Relaxed structures: Im-3m Na(110) on Imma BaAg2(011)

12 cells of Na(110) on 5 of BaAg2(011), with [1-10] along [01-1]; the film is strained by −1.4% and −2.3% in the plane and +1.5% along its normal. The learned potential PET-MAD placed the film on the substrate, for up to three pairs of terminations. DFT then relaxed up to 6 Å on each side of the interface, with the rest of the substrate held and the rest of the film rigid, and the same atoms of each slab alone.

The interface (Ag40Ba20Na48), relaxed in r2SCAN+rVV10:
108
Lattice="0 11.5626 0 -12.3739 -5.7813 0 0 0 34.56" pbc="T T F"
Ba -12.372 -3.597 6.762
Ba -9.897 2.184 6.762
Ba -4.948 2.184 6.762
Ba -7.422 7.965 6.762
Ba -2.473 7.965 6.762
Ag -12.37 -0.109 7.198
Ag -7.42 -0.109 7.198
Ag -2.471 -0.109 7.198
Ag -9.895 5.672 7.198
Ag -4.946 5.672 7.198
Ag -9.895 -1.218 7.814
Ag -4.945 -1.218 7.814
Ag -12.37 4.563 7.814
Ag -7.42 4.563 7.814
Ag -2.47 4.563 7.814
Ag -9.896 -3.746 9.122
Ag -12.37 2.035 9.122
Ag -7.421 2.035 9.122
Ag -2.471 2.035 9.122
Ag -4.946 7.817 9.122
Ag -12.371 -4.798 10.101
Ag -9.896 0.983 10.101
Ag -4.947 0.983 10.101
Ag -7.421 6.764 10.101
Ag -2.472 6.764 10.101
Ba -7.427 -1.359 10.22
Ba -9.901 4.423 10.22
Ba -4.952 4.423 10.22
Ba -0.002 4.423 10.22
Ba -2.477 10.204 10.22
Ba -9.893 -3.882 12.564
Ag -9.894 -0.387 12.644
Ag -4.948 -0.423 12.63
Ba -7.388 1.899 12.585
Ba -2.497 1.901 12.581
Ba -4.944 7.675 12.576
Ba -0.004 7.679 12.563
Ag -0.004 11.172 12.644
Ag -7.419 5.385 12.651
Ag -2.479 5.381 12.652
Ag -7.42 -1.445 13.66
Ag -9.902 4.345 13.655
Ag -4.95 4.335 13.686
Ag -0.007 4.341 13.656
Ag -2.485 10.116 13.66
Ag -9.943 1.736 14.93
Ag -7.395 7.508 14.925
Ag -2.488 7.508 14.931
Ag -12.321 -4.045 14.953
Ag -4.954 1.765 15.12
Ba -9.906 -1.661 15.847
Ag -7.493 0.673 15.816
Ag -2.418 0.674 15.781
Ba -4.951 -1.593 15.906
Ba -12.368 4.13 15.854
Ba -7.427 4.104 15.873
Ba -2.465 4.1 15.883
Ag -9.844 6.452 15.902
Ag -4.942 6.472 15.938
Ag -0.042 6.457 15.907
Na -7.242 7.389 18.028
Na -2.609 7.392 18.028
Na -11.815 -4.132 18.128
Na -10.332 1.642 18.068
Na -6.596 1.498 18.604
Na -3.078 1.45 18.653
Na -4.918 4.922 18.93
Na -9.556 4.977 18.998
Na -0.256 5.005 18.985
Na -8.607 -1.227 19.324
Na -1.069 10.249 19.411
Na -4.867 -1.64 19.619
Na -9.087 1.712 21.646
Na -8.964 -4.067 21.654
Na -0.689 1.704 21.691
Na -0.788 7.473 21.708
Na -4.896 1.71 21.847
Na -7.04 4.52 21.785
Na -2.741 4.507 21.765
Na -4.878 7.349 21.855
Na -11.014 -1.213 22.035
Na -11.098 4.595 22.09
Na -6.945 -1.137 22.252
Na -2.828 -1.131 22.261
Na -11.072 -4.115 24.951
Na -9.009 -1.224 24.951
Na -4.885 -1.224 24.951
Na -11.072 1.666 24.951
Na -6.947 1.666 24.951
Na -2.822 1.666 24.951
Na -9.009 4.557 24.951
Na -4.885 4.557 24.951
Na -0.76 4.557 24.951
Na -6.947 7.448 24.951
Na -2.822 7.448 24.951
Na -0.76 10.338 24.951
Na -9.009 -4.111 27.952
Na -11.071 -1.22 27.952
Na -6.947 -1.22 27.952
Na -2.822 -1.22 27.952
Na -9.009 1.67 27.952
Na -4.884 1.67 27.952
Na -0.76 1.67 27.952
Na -11.071 4.561 27.952
Na -6.947 4.561 27.952
Na -2.822 4.561 27.952
Na -4.884 7.452 27.952
Na -0.76 7.452 27.952

The strained slab of Im-3m Na(110) alone (Na48), relaxed in r2SCAN+rVV10:
48
Lattice="0 11.5626 0 -12.3739 -5.7813 0 0 0 22.4" pbc="T T F"
Na -11.076 -4.115 6.698
Na -9.014 -1.224 6.698
Na -4.889 -1.224 6.698
Na -11.076 1.667 6.698
Na -6.952 1.667 6.698
Na -2.827 1.666 6.698
Na -9.014 4.557 6.698
Na -4.889 4.557 6.698
Na -0.765 4.557 6.698
Na -6.952 7.448 6.698
Na -2.827 7.448 6.698
Na -0.765 10.338 6.698
Na -9.014 -4.115 9.701
Na -11.076 -1.224 9.701
Na -6.952 -1.224 9.701
Na -2.827 -1.224 9.701
Na -9.014 1.667 9.701
Na -4.889 1.666 9.701
Na -0.765 1.667 9.701
Na -11.076 4.557 9.701
Na -6.952 4.557 9.701
Na -2.827 4.557 9.701
Na -4.889 7.448 9.701
Na -0.765 7.448 9.701
Na -11.075 -4.12 12.701
Na -9.013 -1.23 12.701
Na -4.888 -1.23 12.701
Na -11.075 1.661 12.701
Na -6.951 1.661 12.701
Na -2.826 1.661 12.701
Na -9.013 4.552 12.701
Na -4.888 4.552 12.701
Na -0.764 4.552 12.701
Na -6.951 7.442 12.701
Na -2.826 7.442 12.701
Na -0.764 10.333 12.701
Na -9.013 -4.116 15.702
Na -11.075 -1.226 15.702
Na -6.951 -1.226 15.702
Na -2.826 -1.226 15.702
Na -9.013 1.665 15.702
Na -4.888 1.665 15.702
Na -0.764 1.665 15.702
Na -11.075 4.556 15.702
Na -6.951 4.556 15.702
Na -2.826 4.556 15.702
Na -4.888 7.446 15.702
Na -0.764 7.446 15.702
